Relaxed structures from a DFT study of TaF5 adsorbed on hydroxylated monoclinic HfO2(-111), with 2.3 terminal OH and 2.3 bridging OH per nm²

They can include metastable forms and reference structures, such as a clean host or a free molecule. Learned potentials proposed many of the starting structures, and made any amorphous part.

A slab (F5H12Hf36O78Ta), relaxed in r2SCAN+rVV10 with the first 45 atoms held:
132
Lattice="11.8704 0 0 -4.9449 11.0328 0 0 0 32" pbc="T T F"
H 5.751 0.775 5.004
H 0.148 4.439 5
H 6.411 8.122 5.001
O 6.536 0.742 5.556
O 0.933 4.409 5.553
O 7.196 8.091 5.554
H 7.313 2.317 5.789
H 1.708 5.995 5.787
H -3.897 9.674 5.787
O 7.827 3.063 6.194
O 2.221 6.74 6.193
O -3.384 10.418 6.194
O 10.59 0.437 6.717
O 4.985 4.115 6.717
O -0.62 7.793 6.717
O 4.18 0.523 6.891
O -1.425 4.201 6.891
O 4.84 7.878 6.891
O 1.743 1.992 7.309
Hf 9.5 2.307 7.263
O 8.008 5.67 7.308
Hf 3.895 5.984 7.263
O 2.403 9.348 7.307
Hf -1.71 9.662 7.263
Hf 6.26 0.164 7.485
O 8.253 0.694 7.528
Hf 3.756 2.563 7.468
Hf 0.655 3.841 7.484
O 2.648 4.372 7.528
Hf -1.849 6.241 7.467
Hf 6.92 7.519 7.484
O -2.957 8.05 7.527
Hf 4.416 9.918 7.467
Hf 0.508 0.409 7.787
Hf 6.774 4.087 7.787
Hf 1.168 7.764 7.787
O 5.817 2.115 8.188
O 0.213 5.793 8.187
O 6.478 9.47 8.187
O -0.555 2.245 8.378
O 5.71 5.923 8.378
O 0.104 9.6 8.378
O 8.502 3.201 8.729
O 2.897 6.879 8.728
O -2.708 10.556 8.728
O 3.709 2.798 9.425
O -1.898 6.48 9.43
O 4.378 10.155 9.434
O 6.618 0.15 9.787
O 1.017 3.827 9.784
O 7.298 7.527 9.804
O 6.467 3.987 9.944
O 0.861 7.668 9.95
O 0.211 0.295 9.95
Hf 5.496 1.982 10.285
Hf -0.117 5.656 10.297
Hf 6.155 9.335 10.287
O 4.212 0.411 10.54
Hf -0.27 2.29 10.543
O -1.394 4.077 10.521
O 4.874 7.771 10.516
Hf 6.003 5.98 10.552
Hf 0.394 9.652 10.586
O 9.644 1.668 10.721
Hf 8.51 3.497 10.746
O 4.047 5.362 10.739
Hf 2.906 7.188 10.743
Hf -2.681 10.858 10.749
O -1.573 9.034 10.76
Hf 8.357 0.123 10.994
Hf 2.755 3.811 10.977
Hf -2.821 7.449 11.015
O 1.779 1.801 11.339
O 2.433 9.172 11.336
O 8.032 5.482 11.352
O 7.231 1.948 11.49
O 1.639 5.642 11.487
O -3.974 9.322 11.567
O 4.488 2.898 11.846
O -1.116 6.529 11.861
O 5.182 10.252 11.871
O -0.217 2.694 12.562
O 6.053 6.451 12.567
O 0.434 10.086 12.61
O 8.884 3.497 12.865
O 3.279 7.235 12.886
O -2.317 10.918 12.946
O 8.053 0.036 13.108
O 2.432 3.736 13.083
O -3.134 7.384 13.146
Hf 1.517 1.739 13.454
Hf 7.762 5.378 13.476
Hf 2.152 9.06 13.461
O 6.473 3.852 13.574
O 0.859 7.494 13.58
Hf -3.607 9.37 13.725
O 0.243 0.155 13.77
Hf 7.659 2.028 13.797
Hf 4.505 3.295 13.781
Hf 2.025 5.714 13.776
Hf 5.162 10.581 13.815
Hf -1.084 6.802 13.887
O 5.685 1.501 14.03
O 0.087 5.051 13.969
Hf -1.256 3.458 14.072
Hf 5.027 7.176 14.089
O 6.366 8.805 14.095
Hf -0.541 11.002 14.152
O 9.729 1.516 14.403
O 4.081 5.261 14.389
O 3.272 1.77 14.513
O -2.343 5.25 14.501
O -1.547 8.906 14.48
O 3.946 9.018 14.539
O 0.417 2.602 15.126
O 6.666 6.245 15.104
O 1.141 9.971 15.061
O 7.732 2.767 15.649
O 1.975 6.422 15.699
H 7.246 6.684 15.746
H 0.288 1.942 15.815
F -3.4 9.817 15.77
O -0.616 7.088 16.026
H 1.215 9.757 15.999
H 0.361 6.976 16.167
F -1.129 10.723 16.179
H 8.296 2.386 16.326
F -3.009 7.429 16.284
H 2.533 6.02 16.37
Ta -1.621 8.761 16.5
F 0.012 8.972 17.462
F -2.474 9.137 18.12

A slab (F5H12Hf36O78Ta), relaxed in r2SCAN+rVV10 with the first 45 atoms held:
132
Lattice="11.8704 0 0 -4.9449 11.0328 0 0 0 32" pbc="T T F"
H 5.751 0.775 5.004
H 0.148 4.439 5
H 6.411 8.122 5.001
O 6.536 0.742 5.556
O 0.933 4.409 5.553
O 7.196 8.091 5.554
H 7.313 2.317 5.789
H 1.708 5.995 5.787
H -3.897 9.674 5.787
O 7.827 3.063 6.194
O 2.221 6.74 6.193
O -3.384 10.418 6.194
O 10.59 0.437 6.717
O 4.985 4.115 6.717
O -0.62 7.793 6.717
O 4.18 0.523 6.891
O -1.425 4.201 6.891
O 4.84 7.878 6.891
O 1.743 1.992 7.309
Hf 9.5 2.307 7.263
O 8.008 5.67 7.308
Hf 3.895 5.984 7.263
O 2.403 9.348 7.307
Hf -1.71 9.662 7.263
Hf 6.26 0.164 7.485
O 8.253 0.694 7.528
Hf 3.756 2.563 7.468
Hf 0.655 3.841 7.484
O 2.648 4.372 7.528
Hf -1.849 6.241 7.467
Hf 6.92 7.519 7.484
O -2.957 8.05 7.527
Hf 4.416 9.918 7.467
Hf 0.508 0.409 7.787
Hf 6.774 4.087 7.787
Hf 1.168 7.764 7.787
O 5.817 2.115 8.188
O 0.213 5.793 8.187
O 6.478 9.47 8.187
O -0.555 2.245 8.378
O 5.71 5.923 8.378
O 0.104 9.6 8.378
O 8.502 3.201 8.729
O 2.897 6.879 8.728
O -2.708 10.556 8.728
O 3.701 2.773 9.427
O -1.91 6.458 9.438
O 4.373 10.134 9.433
O 6.61 0.141 9.789
O 1.009 3.826 9.781
O 7.294 7.519 9.808
O 6.473 3.986 9.938
O 0.859 7.663 9.943
O 0.211 0.29 9.951
Hf 5.494 1.98 10.289
Hf -0.124 5.662 10.307
Hf 6.156 9.33 10.292
Hf -0.264 2.28 10.539
Hf 6.002 5.971 10.541
O 4.22 0.416 10.602
O -1.389 4.081 10.577
O 4.881 7.77 10.56
Hf 0.384 9.637 10.584
O 9.639 1.662 10.698
O 4.033 5.37 10.689
Hf 2.903 7.181 10.746
O -1.596 9.036 10.702
Hf 8.514 3.486 10.75
Hf -2.687 10.855 10.751
Hf 8.358 0.112 10.979
Hf 2.756 3.815 10.964
Hf -2.819 7.45 11.027
O 1.787 1.798 11.344
O 2.422 9.16 11.345
O 8.032 5.467 11.368
O 7.232 1.942 11.484
O 1.633 5.64 11.485
O -3.977 9.313 11.57
O 4.547 3.011 11.828
O -1.075 6.626 11.872
O 5.183 10.261 11.872
O -0.25 2.606 12.552
O 6.024 6.343 12.572
O 0.35 9.905 12.617
O 8.815 3.478 12.89
O 3.236 7.204 12.899
O -2.343 10.896 12.952
O 8.041 0.002 13.076
O 2.43 3.707 13.055
O -3.149 7.362 13.157
Hf 1.491 1.723 13.478
Hf 7.741 5.345 13.493
Hf 2.119 9.04 13.478
O 5.608 1.433 13.745
Hf -3.625 9.359 13.732
O 0.211 0.152 13.763
Hf 7.608 1.929 13.802
Hf 4.498 3.271 13.781
O 0.01 5.047 13.788
Hf 1.999 5.634 13.789
Hf 5.144 10.584 13.821
O 6.512 3.784 13.923
Hf -1.105 6.787 13.923
O 0.908 7.448 13.9
Hf -1.26 3.441 14.039
Hf 5.013 7.161 14.065
O 6.34 8.796 14.053
Hf -0.567 10.958 14.139
O 9.688 1.554 14.411
O 4.07 5.277 14.398
O 3.274 1.773 14.522
O 9.497 5.221 14.535
O -1.562 8.895 14.509
O 3.926 9.005 14.539
O 0.439 2.692 15.093
O 6.642 6.269 15.103
O 1.163 10.054 15.054
H 0.935 3.416 15.533
H 1.645 10.73 15.578
O 7.323 1.426 15.735
H 7.224 6.765 15.703
F -3.418 9.922 15.732
O 1.714 5.205 15.759
O -0.803 7.044 16.11
F -3.163 7.526 16.202
F -1.127 10.713 16.197
H 8.072 1.441 16.335
H 2.502 5.155 16.307
H 0.102 6.913 16.428
Ta -1.728 8.805 16.541
F -0.198 8.882 17.626
F -2.697 9.178 18.089

A slab (F5H12Hf36O78Ta), relaxed in r2SCAN+rVV10 with the first 45 atoms held:
132
Lattice="11.8704 0 0 -4.9449 11.0328 0 0 0 32" pbc="T T F"
H 5.751 0.775 5.004
H 0.148 4.439 5
H 6.411 8.122 5.001
O 6.536 0.742 5.556
O 0.933 4.409 5.553
O 7.196 8.091 5.554
H 7.313 2.317 5.789
H 1.708 5.995 5.787
H -3.897 9.674 5.787
O 7.827 3.063 6.194
O 2.221 6.74 6.193
O -3.384 10.418 6.194
O 10.59 0.437 6.717
O 4.985 4.115 6.717
O -0.62 7.793 6.717
O 4.18 0.523 6.891
O -1.425 4.201 6.891
O 4.84 7.878 6.891
O 1.743 1.992 7.309
Hf 9.5 2.307 7.263
O 8.008 5.67 7.308
Hf 3.895 5.984 7.263
O 2.403 9.348 7.307
Hf -1.71 9.662 7.263
Hf 6.26 0.164 7.485
O 8.253 0.694 7.528
Hf 3.756 2.563 7.468
Hf 0.655 3.841 7.484
O 2.648 4.372 7.528
Hf -1.849 6.241 7.467
Hf 6.92 7.519 7.484
O -2.957 8.05 7.527
Hf 4.416 9.918 7.467
Hf 0.508 0.409 7.787
Hf 6.774 4.087 7.787
Hf 1.168 7.764 7.787
O 5.817 2.115 8.188
O 0.213 5.793 8.187
O 6.478 9.47 8.187
O -0.555 2.245 8.378
O 5.71 5.923 8.378
O 0.104 9.6 8.378
O 8.502 3.201 8.729
O 2.897 6.879 8.728
O -2.708 10.556 8.728
O 3.698 2.768 9.43
O -1.91 6.449 9.433
O 4.366 10.128 9.432
O 6.606 0.142 9.791
O 1.012 3.818 9.784
O 7.288 7.515 9.804
O 0.212 0.293 9.945
O 6.473 3.985 9.939
O 0.86 7.663 9.943
Hf 5.493 1.98 10.29
Hf -0.115 5.655 10.3
Hf 6.15 9.332 10.29
Hf -0.265 2.276 10.541
Hf 6.001 5.968 10.548
O 4.223 0.413 10.617
O -1.383 4.079 10.587
O 4.883 7.771 10.579
Hf 0.385 9.634 10.595
O 9.634 1.667 10.683
Hf 8.514 3.485 10.748
O 4.033 5.37 10.688
Hf 2.902 7.182 10.749
O -1.595 9.031 10.695
Hf -2.683 10.852 10.745
Hf 8.355 0.117 10.979
Hf 2.757 3.815 10.974
Hf -2.823 7.448 11.007
O 1.789 1.786 11.354
O 8.037 5.465 11.364
O 2.42 9.163 11.351
O 7.231 1.945 11.489
O 1.636 5.64 11.479
O -3.975 9.317 11.547
O 4.548 3.011 11.83
O -1.073 6.622 11.852
O 5.191 10.304 11.857
O -0.258 2.571 12.561
O 6.027 6.312 12.582
O 0.331 9.873 12.634
O 8.819 3.479 12.892
O 3.24 7.215 12.909
O -2.347 10.873 12.972
O 8.038 0 13.077
O 2.418 3.697 13.063
O -3.14 7.359 13.134
Hf 1.494 1.711 13.48
Hf 7.747 5.342 13.491
Hf 2.115 9.038 13.487
Hf -3.642 9.34 13.708
O 0.224 0.139 13.843
O 5.603 1.422 13.764
Hf 7.605 1.926 13.813
Hf 4.502 3.271 13.784
O 0.014 5.03 13.782
Hf 2.018 5.633 13.814
Hf 5.139 10.579 13.813
O 6.525 3.777 13.941
Hf -1.083 6.78 13.879
O 0.902 7.44 13.869
O 6.305 8.782 13.902
Hf -1.263 3.437 14.036
Hf 5.01 7.158 14.067
Hf -0.575 10.951 14.169
O 4.1 5.254 14.34
O 9.682 1.556 14.418
O 3.267 1.78 14.538
O 9.504 5.234 14.538
O -1.609 8.827 14.591
O 3.932 9.015 14.552
O 0.443 2.683 15.106
O 6.694 6.322 15.098
O 1.155 10.043 15.067
H 0.967 3.372 15.555
H 1.644 10.71 15.595
O 7.322 1.418 15.748
O 1.846 5.379 15.778
H 7.22 6.692 15.824
F -3.664 9.497 15.765
F -0.809 6.986 16.016
O -1.298 10.681 16.169
H 8.079 1.429 16.339
H 1.096 5.744 16.259
Ta -1.807 8.727 16.604
H 3.361 0.35 16.761
F -3.092 7.335 16.826
F -0.287 8.671 17.673
F -2.636 9.549 18.075

A slab (F5H12Hf36O78Ta), relaxed in r2SCAN+rVV10 with the first 45 atoms held:
132
Lattice="11.8704 0 0 -4.9449 11.0328 0 0 0 32" pbc="T T F"
H 5.751 0.775 5.004
H 0.148 4.439 5
H 6.411 8.122 5.001
O 6.536 0.742 5.556
O 0.933 4.409 5.553
O 7.196 8.091 5.554
H 7.313 2.317 5.789
H 1.708 5.995 5.787
H -3.897 9.674 5.787
O 7.827 3.063 6.194
O 2.221 6.74 6.193
O -3.384 10.418 6.194
O 10.59 0.437 6.717
O 4.985 4.115 6.717
O -0.62 7.793 6.717
O 4.18 0.523 6.891
O -1.425 4.201 6.891
O 4.84 7.878 6.891
O 1.743 1.992 7.309
Hf 9.5 2.307 7.263
O 8.008 5.67 7.308
Hf 3.895 5.984 7.263
O 2.403 9.348 7.307
Hf -1.71 9.662 7.263
Hf 6.26 0.164 7.485
O 8.253 0.694 7.528
Hf 3.756 2.563 7.468
Hf 0.655 3.841 7.484
O 2.648 4.372 7.528
Hf -1.849 6.241 7.467
Hf 6.92 7.519 7.484
O -2.957 8.05 7.527
Hf 4.416 9.918 7.467
Hf 0.508 0.409 7.787
Hf 6.774 4.087 7.787
Hf 1.168 7.764 7.787
O 5.817 2.115 8.188
O 0.213 5.793 8.187
O 6.478 9.47 8.187
O -0.555 2.245 8.378
O 5.71 5.923 8.378
O 0.104 9.6 8.378
O 8.502 3.201 8.729
O 2.897 6.879 8.728
O -2.708 10.556 8.728
O 3.7 2.78 9.435
O -1.9 6.446 9.434
O 4.367 10.126 9.436
O 6.609 0.149 9.788
O 1.017 3.829 9.793
O 7.278 7.523 9.794
O 0.205 0.288 9.943
O 6.467 3.983 9.946
O 0.862 7.654 9.938
Hf 5.484 1.992 10.309
Hf -0.104 5.649 10.293
Hf 6.147 9.335 10.294
Hf -0.261 2.278 10.549
Hf 0.387 9.636 10.544
O 4.217 0.411 10.597
O -1.373 4.087 10.603
Hf 5.993 5.968 10.572
O 4.874 7.776 10.585
O 9.637 1.668 10.678
Hf 8.517 3.485 10.744
O 4.029 5.37 10.711
O -1.6 9.035 10.677
Hf -2.695 10.859 10.745
Hf 2.906 7.184 10.75
Hf 8.357 0.118 10.98
Hf 2.771 3.791 11.007
Hf -2.844 7.463 10.978
O 1.766 1.789 11.344
O 8.053 5.47 11.327
O 2.413 9.164 11.343
O 7.245 1.95 11.484
O 1.64 5.637 11.509
O -3.987 9.304 11.562
O -1.057 6.676 11.845
O 4.524 2.973 11.868
O 5.214 10.316 11.876
O -0.283 2.526 12.579
O 6.061 6.351 12.58
O 0.349 9.887 12.581
O 8.844 3.521 12.898
O 3.188 7.27 12.926
O -2.398 10.881 12.901
O 8.02 0.001 13.062
O 2.383 3.627 13.09
O -3.167 7.341 13.093
Hf 1.48 1.692 13.508
Hf 7.755 5.344 13.45
Hf 2.113 9.064 13.502
O 5.597 1.38 13.746
O -0.014 5.069 13.734
Hf -3.609 9.3 13.723
Hf 7.59 1.927 13.786
O 6.523 3.754 13.81
Hf 1.99 5.615 13.773
Hf -1.104 6.876 13.806
Hf 5.155 10.594 13.832
Hf 4.488 3.222 13.872
O 0.262 0.088 14.003
Hf -1.251 3.467 14.045
O 0.888 7.461 13.996
O 6.308 8.752 13.991
O 4.051 5.249 14.126
Hf 4.95 7.188 14.088
Hf -0.599 10.85 14.054
O 9.669 1.564 14.406
O -1.613 8.936 14.456
O 3.905 9.087 14.532
O 3.253 1.636 14.585
O -2.344 5.337 14.564
O 0.429 2.714 15.101
O 6.647 6.114 15.098
O 1.064 10.079 15.108
H 0.956 3.451 15.504
H 1.578 10.822 15.518
O 7.288 1.388 15.714
O 1.77 5.024 15.694
O -3.706 8.881 15.952
F 5.106 3.916 16.084
F 4.588 6.872 16.173
H 8.034 1.41 16.32
H 2.498 5.044 16.322
H -2.814 8.694 16.272
H 7.542 8.321 16.45
Ta 6.045 5.507 16.795
F 7.472 4.412 17.253
F 6.909 7.003 17.611
F 4.858 5.384 18.246

A slab (F5H12Hf36O78Ta), relaxed in r2SCAN+rVV10 with the first 45 atoms held:
132
Lattice="11.8704 0 0 -4.9449 11.0328 0 0 0 32" pbc="T T F"
H 5.751 0.775 5.004
H 0.148 4.439 5
H 6.411 8.122 5.001
O 6.536 0.742 5.556
O 0.933 4.409 5.553
O 7.196 8.091 5.554
H 7.313 2.317 5.789
H 1.708 5.995 5.787
H -3.897 9.674 5.787
O 7.827 3.063 6.194
O 2.221 6.74 6.193
O -3.384 10.418 6.194
O 10.59 0.437 6.717
O 4.985 4.115 6.717
O -0.62 7.793 6.717
O 4.18 0.523 6.891
O -1.425 4.201 6.891
O 4.84 7.878 6.891
O 1.743 1.992 7.309
Hf 9.5 2.307 7.263
O 8.008 5.67 7.308
Hf 3.895 5.984 7.263
O 2.403 9.348 7.307
Hf -1.71 9.662 7.263
Hf 6.26 0.164 7.485
O 8.253 0.694 7.528
Hf 3.756 2.563 7.468
Hf 0.655 3.841 7.484
O 2.648 4.372 7.528
Hf -1.849 6.241 7.467
Hf 6.92 7.519 7.484
O -2.957 8.05 7.527
Hf 4.416 9.918 7.467
Hf 0.508 0.409 7.787
Hf 6.774 4.087 7.787
Hf 1.168 7.764 7.787
O 5.817 2.115 8.188
O 0.213 5.793 8.187
O 6.478 9.47 8.187
O -0.555 2.245 8.378
O 5.71 5.923 8.378
O 0.104 9.6 8.378
O 8.502 3.201 8.729
O 2.897 6.879 8.728
O -2.708 10.556 8.728
O 3.697 2.779 9.438
O -1.898 6.451 9.432
O 4.36 10.12 9.427
O 6.615 0.149 9.78
O 1.025 3.84 9.805
O 7.268 7.492 9.793
O 0.209 0.308 9.938
O 6.465 3.985 9.944
O 0.869 7.646 9.947
Hf 5.485 1.983 10.305
Hf -0.114 5.653 10.289
Hf 6.156 9.334 10.29
Hf -0.264 2.291 10.543
Hf 0.395 9.635 10.538
O 4.217 0.406 10.576
O -1.384 4.091 10.571
Hf 5.988 5.955 10.594
O 4.884 7.769 10.618
O 9.638 1.693 10.686
O 4.007 5.358 10.695
Hf 2.92 7.181 10.748
O -1.573 9.017 10.694
Hf -2.695 10.839 10.749
Hf 8.508 3.504 10.751
Hf 8.364 0.137 10.962
Hf 2.785 3.773 11.017
Hf -2.856 7.466 10.981
O 2.447 9.151 11.343
O 1.77 1.79 11.363
O 8.021 5.48 11.359
O 7.239 1.964 11.489
O -3.978 9.296 11.485
O 1.627 5.637 11.553
O 5.215 10.371 11.825
O 4.536 2.958 11.868
O -1.086 6.593 11.864
O 0.407 9.963 12.547
O -0.241 2.648 12.578
O 5.933 6.185 12.639
O 8.839 3.524 12.911
O -2.396 10.832 12.89
O 8.044 0.03 13.042
O 3.263 7.208 12.956
O 2.46 3.687 13.146
O -3.177 7.351 13.079
Hf 1.483 1.663 13.488
Hf 7.719 5.354 13.497
Hf 2.146 9.081 13.479
Hf 1.97 5.683 13.701
O 6.264 8.783 13.746
O 5.615 1.367 13.775
Hf 7.608 1.938 13.808
Hf -1.128 6.905 13.814
O 0.867 7.508 13.758
Hf -3.605 9.283 13.804
Hf 5.16 10.625 13.78
O 0.251 0.105 13.933
Hf 4.517 3.108 13.907
O 6.518 3.755 13.961
O 0.061 5.119 14
Hf -0.597 10.791 14.041
Hf -1.247 3.481 14.068
Hf 5.032 7.279 14.159
O 9.696 1.604 14.406
O -1.528 8.907 14.407
O 3.238 1.552 14.531
O 3.931 9.133 14.512
O 3.983 5.194 14.576
O -2.337 5.328 14.55
O 0.436 2.63 15.102
O 6.766 6.387 15.062
O 1.094 10.04 15.08
H 1.611 10.781 15.499
H 7.25 7.062 15.585
O 7.352 1.28 15.704
F 2.053 6.126 15.734
O -3.89 8.787 15.739
H 1.031 3.035 15.762
F 4.595 3.343 16.048
F 4.424 7.058 16.166
H 8.105 1.256 16.299
H -3.14 8.803 16.339
Ta 3.775 5.136 16.599
O 2.351 3.84 16.919
H 1.675 4.235 17.483
F 5.325 5.06 17.62
F 3.004 6.027 18.068

A slab (H12Hf36O78), relaxed in r2SCAN+rVV10 with the first 45 atoms held:
126
Lattice="11.8704 0 0 -4.9449 11.0328 0 0 0 28" pbc="T T F"
H 5.751 0.775 5.004
H 0.148 4.439 5
H 6.411 8.122 5.001
O 6.536 0.742 5.556
O 0.933 4.409 5.553
O 7.196 8.091 5.554
H 7.313 2.317 5.789
H 1.708 5.995 5.787
H -3.897 9.674 5.787
O 7.827 3.063 6.194
O 2.221 6.74 6.193
O -3.384 10.418 6.194
O 10.59 0.437 6.717
O 4.985 4.115 6.717
O -0.62 7.793 6.717
O 4.18 0.523 6.891
O -1.425 4.201 6.891
O 4.84 7.878 6.891
O 1.743 1.992 7.309
Hf 9.5 2.307 7.263
O 8.008 5.67 7.308
Hf 3.895 5.984 7.263
O 2.403 9.348 7.307
Hf -1.71 9.662 7.263
Hf 6.26 0.164 7.485
O 8.253 0.694 7.528
Hf 3.756 2.563 7.468
Hf 0.655 3.841 7.484
O 2.648 4.372 7.528
Hf -1.849 6.241 7.467
Hf 6.92 7.519 7.484
O -2.957 8.05 7.527
Hf 4.416 9.918 7.467
Hf 0.508 0.409 7.787
Hf 6.774 4.087 7.787
Hf 1.168 7.764 7.787
O 5.817 2.115 8.188
O 0.213 5.793 8.187
O 6.478 9.47 8.187
O -0.555 2.245 8.378
O 5.71 5.923 8.378
O 0.104 9.6 8.378
O 8.502 3.201 8.729
O 2.897 6.879 8.728
O -2.708 10.556 8.728
O 3.719 2.818 9.426
O -1.894 6.48 9.43
O 4.376 10.158 9.445
O 6.635 0.157 9.792
O 1.013 3.838 9.788
O 7.297 7.532 9.807
O 0.205 0.299 9.947
O 0.866 7.669 9.949
O 6.466 3.982 9.95
Hf 5.504 1.982 10.286
Hf -0.128 5.671 10.33
Hf 6.147 9.333 10.281
O 4.212 0.416 10.472
Hf -0.276 2.302 10.543
O -1.401 4.079 10.524
O 4.87 7.775 10.519
Hf 6.01 5.986 10.559
Hf 0.395 9.649 10.554
O 9.635 1.667 10.73
Hf -2.678 10.895 10.72
Hf 8.508 3.495 10.751
O 4.058 5.359 10.764
Hf 2.907 7.189 10.754
O -1.573 9.051 10.771
Hf 8.357 0.118 11.025
Hf 2.753 3.803 10.98
Hf -2.783 7.427 11.025
O 1.751 1.834 11.317
O 8.027 5.48 11.345
O 2.429 9.174 11.357
O 7.231 1.945 11.523
O 1.652 5.631 11.494
O -3.974 9.325 11.545
O 4.465 2.837 11.864
O -1.118 6.536 11.888
O 5.214 10.268 11.91
O -0.239 2.684 12.577
O 6.079 6.492 12.574
O 0.435 10.155 12.555
O -2.372 10.996 12.831
O 8.885 3.538 12.877
O 3.292 7.241 12.892
O 8.036 0.031 13.143
O 2.425 3.706 13.108
O -3.165 7.367 13.148
Hf 1.502 1.752 13.461
O 6.455 3.84 13.544
Hf 7.788 5.384 13.476
O 0.859 7.511 13.485
Hf 2.129 9.07 13.493
Hf -3.619 9.37 13.584
Hf 7.637 2.042 13.808
Hf 4.511 3.23 13.797
Hf 2.013 5.712 13.752
Hf 5.159 10.583 13.862
O 0.284 0.143 13.976
O 0.088 5.093 14.022
O 5.696 1.448 14.139
Hf -1.256 3.525 14.083
Hf -1.097 6.949 14.061
Hf 5.015 7.159 14.088
Hf -0.618 10.884 14.065
O 6.385 8.795 14.18
O 9.701 1.529 14.427
O 4.114 5.209 14.364
O -2.341 5.311 14.547
O 3.937 9.034 14.543
O -1.79 9.142 14.459
O 3.247 1.677 14.563
O 0.382 2.624 15.149
O 6.649 6.204 15.13
O 0.866 9.771 15.111
O 7.771 2.977 15.607
O 2.167 6.486 15.631
H 0.47 8.982 15.562
H 0.144 1.883 15.716
H 6.53 5.504 15.784
O -0.435 7.327 15.9
H 0.403 6.902 16.148
H 2.766 6.046 16.238
H 8.334 2.6 16.288
